Relaxed point defects in YCuZr2O6 (R-3m)

Each is one defect in a periodic cell, named by the atoms that it adds and removes. Nearby atoms may have rearranged, and its site needn't be the most stable one. Unless it was free, the lattice is the bulk crystal's, which may come from another functional.

Cu in place of one Y atom (Cu10O54Y8Zr18, charge -2), loosely relaxed in r2SCAN:
90
Lattice="-10.6953 0 0 -5.3476 9.2624 0 -1.7825 -1.0292 -11.7437" pbc="T T T"
Y -12.479 5.135 -11.736
O -7.128 -0.017 -10.814
O -12.481 3.046 -10.799
O -8.915 3.081 -10.815
O -5.34 3.079 -10.812
O -14.286 6.178 -10.799
O -10.667 6.179 -10.802
O -10.771 -0.055 -10.712
O -3.497 -0.047 -10.712
O -7.129 6.244 -10.715
O -7.128 2.048 -9.284
O -10.679 2.063 -9.258
O -12.476 5.136 -9.293
O -8.915 5.116 -9.251
O -14.239 8.228 -9.257
O -10.713 8.226 -9.254
O -3.579 2.062 -9.244
O -5.343 5.113 -9.25
O -7.134 8.217 -8.865
Zr -7.13 -0.014 -8.774
Zr -8.913 3.074 -8.772
Zr -5.346 3.073 -8.769
Zr -10.694 -0.014 -8.73
Zr -3.567 -0.013 -8.73
Zr -12.474 3.075 -8.744
Zr -14.258 6.163 -8.744
Zr -10.694 6.161 -8.743
Zr -7.127 6.156 -8.729
O -8.891 1.029 -7.708
O -5.37 1.025 -7.693
O -12.465 1.164 -7.677
O -14.234 4.12 -7.695
O -10.714 4.115 -7.694
O -7.129 4.077 -7.691
O -15.906 7.122 -7.675
O -9.05 7.115 -7.663
O -12.476 7.169 -7.696
Cu -5.367 1.03 -5.88
Cu -8.812 1.077 -5.901
Cu -1.861 1.149 -5.88
Cu -10.708 4.125 -5.881
Cu -7.123 4.079 -5.879
Cu -3.562 4.109 -5.881
Cu -9.006 7.145 -5.861
Cu -5.274 7.061 -5.877
Cu -12.462 7.177 -5.882
O -5.348 1.034 -4.065
O -8.769 1.104 -4.099
O -1.925 1.098 -4.082
O -10.697 4.124 -4.068
O -7.118 4.102 -4.066
O -3.584 4.098 -4.067
O -5.356 7.038 -4.08
O -12.464 7.189 -4.069
O -8.926 7.187 -4.055
Zr -7.132 2.049 -3.016
Zr -3.568 2.049 -3.017
Zr -10.696 2.057 -3.028
Zr -12.481 5.138 -2.992
Zr -8.912 5.138 -2.989
Zr -5.349 5.137 -3.017
Zr -14.255 8.224 -3.031
Zr -10.696 8.227 -2.988
Zr -7.133 8.224 -3.032
O -10.692 -0.006 -2.914
O -7.112 -0.016 -2.502
O -3.586 -0.017 -2.5
O -12.482 3.1 -2.505
O -8.909 3.097 -2.504
O -5.35 3.077 -2.48
O -14.245 6.151 -2.507
O -10.698 6.164 -2.491
O -7.146 6.15 -2.498
O -10.697 1.961 -1.048
O -7.154 2.036 -0.959
O -3.543 2.037 -0.963
O -12.479 5.135 -0.95
O -5.345 5.159 -0.961
O -14.339 8.266 -1.048
O -7.049 8.272 -1.049
O -8.915 5.133 -0.948
O -10.697 8.224 -0.946
Y -8.951 3.01 -0.01
Y -1.746 3.012 -0.014
Y -5.346 3.074 -0.022
Y -7.094 6.228 -0.015
Y -3.599 6.226 -0.012
Cu -5.347 9.235 -0.006
Y -12.553 9.254 -0.009
Y -8.837 9.255 -0.011

Cu in place of one Y atom (Cu10O54Y8Zr18, charge -1, atomic moments summing to 1 μB), loosely relaxed in r2SCAN:
90
Lattice="-10.6953 0 0 -5.3476 9.2624 0 -1.7825 -1.0292 -11.7437" pbc="T T T"
Y -14.221 2.002 -11.736
Y -10.738 1.999 -11.741
O -10.938 -0.131 -10.766
O -3.329 -0.124 -10.762
O -7.129 -0.02 -10.829
O -12.481 3.071 -10.776
O -8.904 3.097 -10.806
O -5.349 3.099 -10.799
O -14.308 6.165 -10.815
O -10.648 6.169 -10.818
O -7.124 6.132 -10.67
O -10.665 1.998 -9.306
O -7.124 2.038 -9.274
O -3.597 1.997 -9.289
O -12.475 5.158 -9.282
O -14.274 8.247 -9.327
O -10.679 8.25 -9.319
O -8.935 5.105 -9.191
O -5.321 5.1 -9.177
Zr -7.129 -0.016 -8.784
Zr -8.923 3.043 -8.763
Zr -5.335 3.042 -8.753
Zr -14.255 6.172 -8.753
Zr -10.694 6.173 -8.756
O -7.132 8.148 -8.835
Zr -10.718 -0.049 -8.735
Zr -3.543 -0.05 -8.729
Zr -12.475 3.063 -8.734
Zr -7.128 6.089 -8.689
O -8.901 0.997 -7.719
O -5.358 0.995 -7.677
O -12.464 1.129 -7.705
O -10.745 4.046 -7.713
O -7.133 4.049 -7.673
O -14.197 4.051 -7.7
O -15.854 7.154 -7.654
O -12.477 7.227 -7.725
O -9.099 7.146 -7.647
Cu -8.788 1.029 -5.915
Cu -5.361 0.981 -5.859
Cu -1.885 1.112 -5.903
Cu -10.726 4.111 -5.899
Cu -7.098 4.099 -5.862
Cu -3.567 4.106 -5.882
Cu -15.939 7.1 -5.859
Cu -12.463 7.232 -5.899
Cu -9.041 7.182 -5.848
O -8.726 1.066 -4.116
O -1.971 1.058 -4.108
O -10.692 4.163 -4.087
O -3.628 4.16 -4.064
O -5.361 7.083 -4.057
O -12.465 7.217 -4.081
O -5.348 0.985 -4.033
O -7.079 4.165 -4.048
O -8.926 7.214 -4.044
Zr -10.696 2.123 -3.07
Zr -7.132 2.039 -3.006
Zr -3.569 2.041 -3.009
Zr -5.349 5.148 -3.029
Zr -12.49 5.17 -3.009
Zr -8.902 5.168 -3
Zr -10.695 8.226 -2.976
Zr -14.283 8.263 -3.031
Zr -7.108 8.26 -3.027
O -10.694 0.064 -2.926
O -12.504 3.112 -2.585
O -8.889 3.107 -2.571
O -5.35 3.053 -2.479
O -14.228 6.215 -2.473
O -10.701 6.173 -2.485
O -7.16 6.213 -2.457
O -7.147 -0.039 -2.44
O -3.551 -0.036 -2.434
O -10.701 2.081 -1.091
O -12.477 5.112 -0.962
O -8.918 5.115 -0.956
O -5.344 5.142 -0.987
O -14.5 8.337 -0.998
O -6.89 8.341 -0.996
O -7.176 2.042 -0.943
O -3.517 2.046 -0.946
O -10.697 8.233 -0.932
Y -5.344 3.072 -0.019
Y -10.698 6.169 -0.001
Y -7.087 6.213 -0.021
Y -3.603 6.21 -0.025
Y -12.567 9.249 -0.008
Cu -5.35 9.249 -0.007
Y -8.825 9.252 -0.007

Cu in place of one Zr atom (Cu10O54Y9Zr17, charge -3), loosely relaxed in r2SCAN:
90
Lattice="-10.6953 0 0 -5.3476 9.2624 0 -1.7825 -1.0292 -11.7437" pbc="T T T"
Y -8.914 5.173 -11.676
Y -10.671 8.218 -11.666
Y -7.158 8.217 -11.676
O -10.63 0.038 -10.759
O -7.186 0.037 -10.752
O -8.909 3.019 -10.755
O -12.436 3.058 -10.78
O -5.389 3.062 -10.778
O -14.263 6.223 -10.783
O -3.576 0.073 -10.703
O -10.748 6.14 -10.7
O -7.074 6.127 -10.706
O -7.123 8.235 -9.285
O -3.566 2.11 -9.202
O -12.515 5.123 -9.23
O -8.918 5.125 -9.234
O -5.304 5.118 -9.207
O -14.25 8.216 -9.151
O -10.714 8.234 -9.235
O -10.701 2.073 -9.146
O -7.118 2.065 -9.144
Zr -10.692 -0.002 -8.749
Zr -7.138 0.001 -8.734
Zr -3.56 0.01 -8.712
Zr -12.478 3.091 -8.735
Zr -8.911 3.075 -8.736
Zr -5.341 3.088 -8.733
Zr -14.255 6.166 -8.736
Zr -10.713 6.16 -8.7
Zr -7.116 6.168 -8.714
O -12.502 0.966 -7.733
O -8.914 1.021 -7.686
O -5.312 1.006 -7.687
O -10.709 4.158 -7.672
O -7.126 4.153 -7.686
O -16.106 7.209 -7.732
O -12.447 7.168 -7.67
O -8.881 7.218 -7.748
O -14.244 4.125 -7.648
Cu -12.494 1.322 -5.971
Cu -15.799 7.044 -5.968
Cu -9.168 7.056 -5.976
Cu -8.832 1.066 -5.885
Cu -5.408 1.064 -5.886
Cu -7.123 4.047 -5.885
Cu -10.772 4.184 -5.854
Cu -12.458 7.107 -5.851
Cu -14.183 4.165 -5.838
O -12.479 1.64 -4.233
O -15.521 6.904 -4.228
O -9.432 6.904 -4.235
O -8.803 1.085 -4.09
O -5.458 1.089 -4.091
O -7.128 4 -4.09
O -10.762 4.158 -4.041
O -3.5 4.16 -4.027
O -12.48 7.132 -4.039
Zr -7.13 2.06 -3.055
Zr -10.751 2.033 -3.038
Zr -3.513 2.033 -3.037
Zr -8.916 5.208 -3.038
Zr -5.345 5.207 -3.038
Zr -14.311 8.206 -3.039
Zr -10.645 8.204 -3.038
Zr -12.479 5.148 -2.934
O -10.711 -0.005 -2.796
O -3.553 -0.006 -2.8
O -7.131 6.192 -2.785
Cu -7.135 8.24 -2.76
O -7.128 -0.057 -2.491
O -8.962 3.115 -2.496
O -5.3 3.113 -2.495
O -12.476 3.129 -2.322
O -14.222 6.159 -2.321
O -10.73 6.157 -2.325
O -10.696 1.969 -0.951
O -3.565 1.967 -0.953
O -7.129 2.059 -1.008
O -8.839 5.19 -0.95
O -5.422 5.189 -0.954
O -14.339 8.281 -0.952
O -10.614 8.279 -0.95
O -12.475 5.146 -0.839
O -7.132 8.234 -0.68
Y -7.128 -0.003 -0.108
Y -8.914 3.09 -0.111
Y -5.343 3.089 -0.108
Y -1.783 3.08 -0.017
Y -10.687 6.18 -0.013
Y -3.571 6.178 -0.019

Cu in place of one Zr atom (Cu10O54Y9Zr17, charge -2, atomic moments summing to 0.9 μB), relaxed in r2SCAN:
90
Lattice="-10.6953 0 0 -5.3476 9.2624 0 -1.7825 -1.0292 -11.7437" pbc="T T T"
Y -8.914 5.142 -11.667
Y -10.698 8.234 -11.659
Y -7.131 8.233 -11.671
O -10.636 0.035 -10.766
O -7.181 0.037 -10.758
O -8.907 3.024 -10.76
O -12.432 3.057 -10.786
O -5.395 3.059 -10.784
O -14.263 6.227 -10.789
O -3.573 0.031 -10.723
O -10.712 6.162 -10.719
O -7.109 6.151 -10.727
O -12.504 5.129 -9.252
O -7.116 8.239 -9.277
O -10.695 2.071 -9.152
O -3.568 2.098 -9.229
O -8.917 5.116 -9.232
O -5.316 5.123 -9.234
O -14.25 8.223 -9.157
O -10.721 8.24 -9.232
O -7.122 2.063 -9.143
Zr -10.689 -0.001 -8.743
Zr -7.14 0.003 -8.726
Zr -3.561 0.01 -8.713
Zr -12.478 3.091 -8.741
Zr -8.911 3.072 -8.727
Zr -5.342 3.088 -8.736
Zr -14.256 6.167 -8.743
Zr -10.712 6.161 -8.702
Zr -7.118 6.169 -8.716
O -12.506 0.98 -7.734
O -8.914 1.021 -7.671
O -5.305 1.013 -7.679
O -14.246 4.125 -7.663
O -10.716 4.159 -7.672
O -7.118 4.157 -7.678
O -16.096 7.197 -7.732
O -12.451 7.161 -7.67
O -8.886 7.216 -7.749
Cu -12.496 1.313 -5.966
Cu -15.804 7.045 -5.964
Cu -9.162 7.062 -5.973
Cu -8.856 1.045 -5.868
Cu -5.384 1.048 -5.873
Cu -7.119 4.079 -5.873
Cu -10.772 4.184 -5.853
Cu -12.46 7.107 -5.851
Cu -14.19 4.164 -5.848
O -1.782 1.594 -4.216
O -9.399 6.926 -4.223
O -4.858 6.925 -4.214
O -8.836 1.064 -4.068
O -5.427 1.069 -4.073
O -7.127 4.035 -4.072
O -10.758 4.155 -4.037
O -3.505 4.157 -4.031
O -12.48 7.138 -4.035
Zr -7.13 2.059 -3.054
Zr -10.748 2.042 -3.038
Zr -3.515 2.042 -3.039
Zr -8.923 5.202 -3.041
Zr -5.339 5.2 -3.042
Zr -14.301 8.203 -3.04
Zr -10.655 8.203 -3.04
Zr -12.479 5.149 -2.93
O -10.75 -0.028 -2.754
O -3.514 -0.029 -2.764
O -7.132 6.237 -2.757
Cu -7.133 8.237 -2.673
O -7.127 -0.052 -2.499
O -8.957 3.114 -2.506
O -5.303 3.111 -2.505
O -12.477 3.128 -2.329
O -14.224 6.157 -2.328
O -10.728 6.158 -2.332
O -10.693 1.973 -0.959
O -3.566 1.969 -0.962
O -7.13 2.059 -1.015
O -8.838 5.188 -0.96
O -5.424 5.187 -0.964
O -14.335 8.28 -0.959
O -10.617 8.279 -0.958
O -12.475 5.147 -0.839
O -7.133 8.234 -0.808
Y -7.127 -0.002 -0.104
Y -8.912 3.09 -0.105
Y -5.344 3.089 -0.107
Y -1.783 3.079 -0.01
Y -10.685 6.181 -0.008
Y -3.573 6.178 -0.012

Zr in place of one O atom (Cu9O53Y9Zr19, charge +2), loosely relaxed in r2SCAN:
90
Lattice="-10.6953 0 0 -5.3476 9.2624 0 -1.7825 -1.0292 -11.7437" pbc="T T T"
Y -8.917 -1.012 -11.705
Y -10.714 2.108 -11.694
Y -16.044 5.158 -11.73
Y -10.679 8.206 -11.544
O -5.352 3.052 -10.843
O -12.533 3.159 -10.783
O -8.894 3.272 -10.757
O -7.217 6.196 -10.816
O -10.782 -0.004 -10.735
O -7.112 0.05 -10.716
O -3.524 0.033 -10.742
O -10.683 6.098 -10.726
O -14.165 6.168 -10.736
O -10.7 2.127 -9.269
O -3.587 2.109 -9.265
O -5.337 5.142 -9.305
O -14.289 8.294 -9.271
O -7.155 2.141 -9.213
O -10.64 8.259 -9.167
O -12.462 5.108 -8.97
O -7.204 8.256 -9.042
Zr -12.535 3.075 -8.756
Zr -8.924 3.088 -8.772
Zr -5.343 3.108 -8.777
O -8.9 5.466 -8.764
Zr -6.967 6.269 -8.765
Zr -10.699 0.037 -8.721
Zr -7.166 0.054 -8.699
Zr -3.572 0.138 -8.674
Zr -14.244 6.222 -8.709
Zr -10.843 6.278 -8.655
O -8.944 1.08 -7.703
O -5.377 1.128 -7.703
O -12.476 1.164 -7.687
O -14.379 4.104 -7.677
O -15.946 7.213 -7.714
O -12.557 7.33 -7.71
O -10.408 4.07 -7.463
O -7.169 4.168 -7.519
Zr -8.785 5.339 -6.496
Cu -9.444 7.844 -6.275
Cu -5.393 0.977 -5.887
Cu -8.982 1.105 -5.873
Cu -12.392 1.175 -5.875
Cu -3.719 4.025 -5.876
Cu -5.379 7.207 -5.903
Cu -12.005 7.38 -5.902
Cu -10.868 3.636 -5.757
Cu -6.626 3.77 -5.792
O -8.831 6.276 -4.76
O -8.931 0.999 -4.065
O -5.481 1.087 -4.071
O -1.657 1.081 -4.063
O -3.598 4.024 -4.072
O -5.333 7.24 -4.094
O -12.489 7.282 -4.096
O -10.796 4.017 -3.986
O -7.011 4.007 -4.027
Zr -3.574 1.985 -3.066
Zr -8.919 5.071 -3.069
Zr -7.008 8.256 -3.087
O -8.925 8.979 -3.135
Zr -10.7 2.057 -2.994
Zr -7.125 2.067 -2.961
Zr -12.487 5.121 -3.032
Zr -5.333 5.11 -3.037
Zr -14.25 8.222 -3.03
Zr -10.848 8.275 -3.036
O -14.253 6.157 -2.601
O -10.646 6.221 -2.617
O -7.172 6.208 -2.598
O -10.668 -0.018 -2.453
O -12.554 3.075 -2.457
O -8.898 3.072 -2.548
O -7.174 0.024 -2.436
O -5.306 3.058 -2.426
O -3.574 1.816 -1.06
O -7.239 8.335 -1.055
O -10.674 2.094 -0.963
O -8.924 5.13 -0.992
O -12.467 5.192 -1.015
O -5.345 5.183 -1.016
O -14.24 8.199 -0.952
O -10.631 8.322 -0.994
O -7.163 2.091 -0.889
Y -7.158 6.238 -0.187
Y -0.025 0.005 -0.064
Y -5.345 3.095 -0.055
Y -1.798 3.074 -0.082
Y -10.665 6.207 -0.124

Zr in place of one O atom (Cu9O53Y9Zr19, charge +4), loosely relaxed in r2SCAN:
90
Lattice="-10.6953 0 0 -5.3476 9.2624 0 -1.7825 -1.0292 -11.7437" pbc="T T T"
Y -8.898 -1.018 -11.66
Y -12.46 5.192 -11.668
Y -8.915 5.22 -11.591
O -3.598 -0.039 -10.795
O -12.455 3.105 -10.824
O -8.933 3.1 -10.833
O -5.378 3.159 -10.84
O -6.935 -0.071 -10.708
O -10.863 -0.046 -10.696
O -14.281 6.144 -10.687
O -10.712 6.342 -10.686
O -7.097 6.311 -10.702
O -3.584 2.128 -9.397
O -7.131 2.046 -9.292
O -14.252 8.294 -9.293
O -10.704 2.06 -9.215
O -12.394 5.093 -9.153
O -8.903 5.174 -9.169
O -5.432 5.101 -9.08
Zr -3.574 0.16 -8.782
Zr -8.912 2.971 -8.846
Zr -12.517 3.052 -8.794
Zr -5.352 3.062 -8.809
O -7.314 8.165 -8.774
Zr -10.707 -0.029 -8.704
Zr -7.101 -0.037 -8.705
Zr -10.727 6.126 -8.655
Zr -7.096 6.15 -8.656
Zr -14.267 6.195 -8.679
O -10.499 8.141 -8.694
O -8.889 0.995 -7.71
O -12.569 1.177 -7.7
O -5.308 1.181 -7.713
O -14.24 4.075 -7.712
O -15.926 7.216 -7.692
O -12.597 7.175 -7.693
O -10.439 4.036 -7.411
O -7.348 3.955 -7.434
Zr -8.865 4.279 -6.002
Cu -8.913 1.073 -5.905
Cu -12.534 1.265 -5.899
Cu -5.291 1.254 -5.91
Cu -11.684 3.643 -5.862
Cu -6.101 3.604 -5.859
Cu -14.261 4.107 -5.912
Cu -8.807 6.813 -5.925
Cu -15.978 7.22 -5.884
Cu -12.578 7.188 -5.885
O -10.284 3.989 -4.465
O -7.472 3.966 -4.459
O -8.925 7.472 -4.17
O -8.933 1.122 -4.097
O -5.283 1.138 -4.119
O -1.813 1.088 -4.109
O -3.614 4.258 -4.113
O -12.563 7.247 -4.086
O -5.286 7.287 -4.084
Zr -10.674 2.093 -3.07
Zr -3.566 2.141 -3.098
Zr -10.671 8.284 -3.087
Zr -7.162 8.263 -3.129
Zr -7.148 2.082 -3.02
Zr -12.562 5.294 -3.005
Zr -5.302 5.274 -2.997
Zr -14.252 8.335 -3.049
Zr -8.92 5.171 -2.937
O -7.152 6.129 -2.806
O -12.392 3.247 -2.734
O -10.689 6.147 -2.727
O -10.715 0.067 -2.558
O -7.098 0.072 -2.647
O -5.448 3.221 -2.616
O -3.572 0.098 -2.514
O -8.89 3.15 -2.42
O -14.285 6.259 -2.443
O -3.55 2.19 -1.084
O -7.136 8.136 -1.089
O -10.748 2.107 -1.025
O -12.456 5.238 -0.979
O -5.413 5.25 -0.961
O -10.738 8.204 -1.038
O -14.206 8.334 -1
O -7.103 2.011 -0.932
O -8.892 5.271 -0.924
Y -10.731 0.02 -0.176
Y -3.547 0.022 -0.213
Y -5.347 3.132 -0.055
Y -12.478 3.158 -0.054
Y -8.931 3.092 -0.05
Y -14.284 6.247 -0.022

Zr in place of one O atom (Cu9O53Y9Zr19, charge +6), loosely relaxed in r2SCAN:
90
Lattice="-10.6953 0 0 -5.3476 9.2624 0 -1.7825 -1.0292 -11.7437" pbc="T T T"
Y -1.796 -1.016 -11.685
Y -7.114 2.078 -11.658
Y -14.247 8.235 -11.69
Y -12.442 5.146 -11.602
O -3.642 0.016 -10.835
O -12.472 3.045 -10.81
O -5.305 3.1 -10.842
O -6.984 -0.062 -10.745
O -10.705 0.024 -10.73
O -14.303 6.147 -10.706
O -8.912 3.286 -10.641
O -7.277 6.063 -10.618
O -10.491 6.182 -10.619
O -3.571 2.074 -9.351
O -7.083 2.052 -9.245
O -12.444 5.103 -9.2
O -14.229 8.246 -9.223
O -7.194 8.247 -9.161
O -10.708 2.065 -9.136
O -5.371 5.087 -9.084
O -10.593 8.252 -8.897
Zr -3.547 0.118 -8.808
Zr -12.53 3.037 -8.787
Zr -5.28 3.062 -8.806
Zr -10.688 -0.008 -8.725
Zr -7.1 -0.022 -8.731
Zr -8.902 2.898 -8.676
Zr -14.264 6.161 -8.708
Zr -10.796 6.226 -8.637
Zr -7.017 6.241 -8.64
O -8.854 0.998 -7.678
O -12.555 1.074 -7.7
O -14.215 4.043 -7.699
O -16.031 7.233 -7.704
O -12.508 7.161 -7.661
O -5.31 1.178 -7.627
O -7.528 4.21 -7.584
O -10.342 4.256 -7.556
O -8.895 6.509 -7.621
Cu -6.914 2.911 -5.994
Cu -11.561 3.655 -5.978
Zr -8.898 4.949 -6.027
Cu -5.362 0.972 -5.852
Cu -8.733 1.066 -5.868
Cu -12.505 1.247 -5.908
Cu -14.048 4.047 -5.909
Cu -15.957 7.253 -5.894
Cu -12.415 7.292 -5.86
Cu -9.919 7.744 -5.891
O -8.864 6.579 -4.821
O -10.286 4.062 -4.557
O -7.496 4.182 -4.639
O -8.83 1.032 -4.063
O -5.374 0.95 -4.058
O -1.781 1.09 -4.107
O -3.479 4.186 -4.112
O -5.258 7.247 -4.093
O -12.567 7.32 -4.062
Zr -3.558 2.092 -3.172
Zr -10.628 2.083 -3.071
Zr -5.276 5.215 -3.087
Zr -7 8.288 -3.102
Zr -7.142 2.02 -2.987
Zr -8.907 5.132 -3.028
Zr -12.512 5.243 -3.02
Zr -14.261 8.278 -2.985
Zr -10.81 8.264 -2.982
O -5.449 3.179 -2.894
O -10.648 6.18 -2.804
O -3.548 -0.218 -2.742
O -7.143 6.17 -2.693
O -10.676 0.062 -2.596
O -12.345 3.197 -2.648
O -8.858 3.128 -2.504
O -14.258 6.199 -2.482
O -7.138 0.03 -2.389
O -3.618 2.057 -1.192
O -5.35 5.092 -1.052
O -7.048 8.242 -1.066
O -10.653 2.04 -1.014
O -12.41 5.243 -0.999
O -8.953 5.211 -0.967
O -7.049 2.113 -0.921
O -10.687 8.162 -0.945
O -14.31 8.25 -0.92
Y -12.447 3.111 -0.166
Y -7.117 6.18 -0.205
Y -8.872 9.234 -0.182
Y -8.897 3.118 -0.036
Y -3.58 6.177 -0.027

Zr in place of one O atom (Cu9O53Y9Zr19, charge -2), loosely relaxed in r2SCAN:
90
Lattice="-10.6953 0 0 -5.3476 9.2624 0 -1.7825 -1.0292 -11.7437" pbc="T T T"
Y -10.678 2.016 -11.617
Y -10.662 8.145 -11.593
O -14.29 6.247 -10.874
O -10.809 -0.15 -10.781
O -7.144 -0.092 -10.754
O -3.511 -0.051 -10.761
O -5.395 2.997 -10.826
O -12.484 3.052 -10.824
O -10.596 6.045 -10.667
O -7.272 6.15 -10.703
O -8.919 3.303 -10.593
O -12.621 5.14 -9.372
O -5.282 5.083 -9.378
O -10.668 1.948 -9.31
O -7.193 1.971 -9.279
O -3.596 2.069 -9.308
O -14.313 8.27 -9.239
O -10.671 8.229 -9.148
O -7.226 8.255 -8.92
Zr -5.424 3.045 -8.773
Zr -12.483 3.117 -8.803
Zr -14.306 6.208 -8.787
Zr -10.743 -0.043 -8.733
Zr -7.154 -0.021 -8.704
Zr -6.934 6.167 -8.669
Zr -3.639 0.158 -8.648
Zr -10.966 6.171 -8.635
Zr -8.937 2.919 -8.497
O -8.942 6.227 -8.054
O -10.733 4.144 -7.979
O -7.163 4.133 -7.914
O -5.41 1.126 -7.722
O -12.423 1.261 -7.713
O -14.26 4.079 -7.711
O -15.963 7.057 -7.698
O -12.62 7.138 -7.735
O -8.93 0.994 -7.639
Cu -2.537 -0.358 -6.041
Cu -12.156 1.715 -5.958
Zr -8.997 6.654 -6.024
Cu -4.879 0.049 -5.938
Cu -10.21 3.87 -5.878
Cu -14.162 3.98 -5.91
Cu -11.589 7.205 -5.895
Cu -6.249 7.212 -5.896
Cu -9.09 1.675 -5.812
Cu -7.842 3.917 -5.843
O -1.682 1.392 -4.195
O -6.847 3.958 -4.188
O -8.922 0.881 -4.087
O -5.47 0.985 -4.146
O -3.544 4.016 -4.097
O -5.292 7.07 -4.12
O -12.555 7.195 -4.113
O -10.852 4.122 -4.003
O -8.96 6.859 -4.025
Zr -7.101 8.01 -3.175
Zr -10.749 8.234 -3.165
Zr -10.698 2.024 -3.071
Zr -7.067 2.01 -3.103
Zr -3.534 1.985 -3.052
Zr -5.327 5.027 -3.093
Zr -14.279 8.153 -3.13
Zr -9.051 5.028 -2.996
Zr -12.508 5.102 -2.988
O -3.474 -0.087 -2.932
O -8.873 3.023 -2.697
O -10.812 -0.063 -2.609
O -7.135 -0.05 -2.477
O -5.289 2.984 -2.456
O -7.134 6.03 -2.546
O -14.275 6.092 -2.516
O -10.765 6.146 -2.461
O -12.528 3.065 -2.372
O -14.337 8.179 -1.055
O -7.235 8.17 -1.059
O -3.58 1.852 -0.975
O -10.624 2.028 -1.009
O -7.175 2.086 -0.959
O -8.958 5.036 -0.965
O -5.358 5.07 -0.993
O -10.57 8.262 -1.038
O -12.508 5.134 -0.906
Y -7.151 6.121 -0.17
Y -5.423 9.204 -0.167
Y -1.795 3.021 -0.051
Y -12.491 9.237 -0.128
Y -5.369 3.03 -0.001
Y -3.603 6.141 -0.02
Y -10.713 6.18 -0.046

Zr in place of one O atom (Cu9O53Y9Zr19, charge -4, atomic moments summing to 1.4 μB), loosely relaxed in r2SCAN:
90
Lattice="-10.6953 0 0 -5.3476 9.2624 0 -1.7825 -1.0292 -11.7437" pbc="T T T"
Y -10.654 2.035 -11.741
Y -7.054 2.117 -11.719
Y -14.183 8.226 -11.706
Y -5.237 -1.012 -11.609
Y -16.022 5.175 -11.642
O -10.85 -0.131 -10.822
O -7 -0.015 -10.789
O -3.472 0.194 -10.755
O -5.172 3.021 -10.775
O -12.471 3.091 -10.804
O -8.851 3.333 -10.732
O -14.082 6.143 -10.712
O -10.718 6.103 -10.725
O -7.316 6.228 -10.741
O -10.513 1.94 -9.448
O -7.117 2.086 -9.375
O -5.403 5.211 -9.436
O -14.277 8.353 -9.37
O -10.516 8.274 -9.167
O -7.33 8.158 -9.002
Zr -10.773 -0.123 -8.773
O -3.426 2.238 -8.847
O -12.488 4.987 -8.78
Zr -7.089 0.066 -8.731
Zr -12.184 2.92 -8.733
Zr -5.316 3.117 -8.712
Zr -14.292 6.245 -8.665
Zr -8.825 3.051 -8.644
Zr -7.045 6.14 -8.616
Zr -10.912 6.336 -8.613
Zr -3.542 0.226 -8.493
O -9.048 5.297 -8.531
O -15.973 7.217 -7.799
O -12.614 7.38 -7.817
O -12.201 1.047 -7.711
O -8.758 1.048 -7.688
O -5.444 1.143 -7.736
O -6.952 4.037 -7.748
O -10.592 3.463 -7.451
O -4.121 4.481 -7.543
Zr -9.737 4.872 -6.217
Cu -12.399 5.069 -6.187
Cu -8.989 7.567 -6.216
Cu -2.337 0.322 -5.875
Cu -8.731 1.117 -5.891
Cu -6.995 4.243 -5.895
Cu -6.786 6.819 -5.883
Cu -4.805 0.333 -5.82
Cu -3.89 4.252 -5.792
Cu -11.34 7.178 -5.843
O -10.061 3.982 -4.367
O -5.695 7.057 -4.268
O -8.786 1.04 -4.088
O -1.581 1.037 -4.124
O -5.39 1.262 -4.141
O -12.395 7.421 -4.094
O -7.036 4.106 -4.04
O -3.731 4.06 -3.999
O -8.855 7.059 -3.855
Zr -12.581 5.285 -3.302
Zr -10.604 2.044 -3.159
Zr -7.119 8.235 -3.212
Zr -3.565 2.066 -3.131
Zr -5.371 5.198 -3.052
Zr -10.575 8.151 -3.141
Zr -7.001 2.089 -2.954
Zr -8.828 5.099 -2.985
Zr -14.071 8.359 -3.017
O -3.563 0.059 -2.775
O -12.315 3.241 -2.788
O -14.294 6.308 -2.843
O -10.572 -0.064 -2.584
O -10.743 6.033 -2.621
O -7.034 0.072 -2.413
O -8.789 3.023 -2.414
O -5.333 3.114 -2.363
O -7.091 6.113 -2.373
O -10.678 2.05 -1.102
O -3.454 2.033 -1.081
O -12.605 5.243 -1.085
O -7.194 8.32 -1.083
O -8.94 5.105 -0.953
O -5.198 5.222 -0.967
O -14.172 8.181 -0.953
O -10.557 8.208 -1.035
O -7.055 2.068 -0.799
Y -12.417 3.144 -0.241
Y -10.706 6.158 -0.169
Y -0.049 -0.007 -0.134
Y -7.14 6.227 -0.12
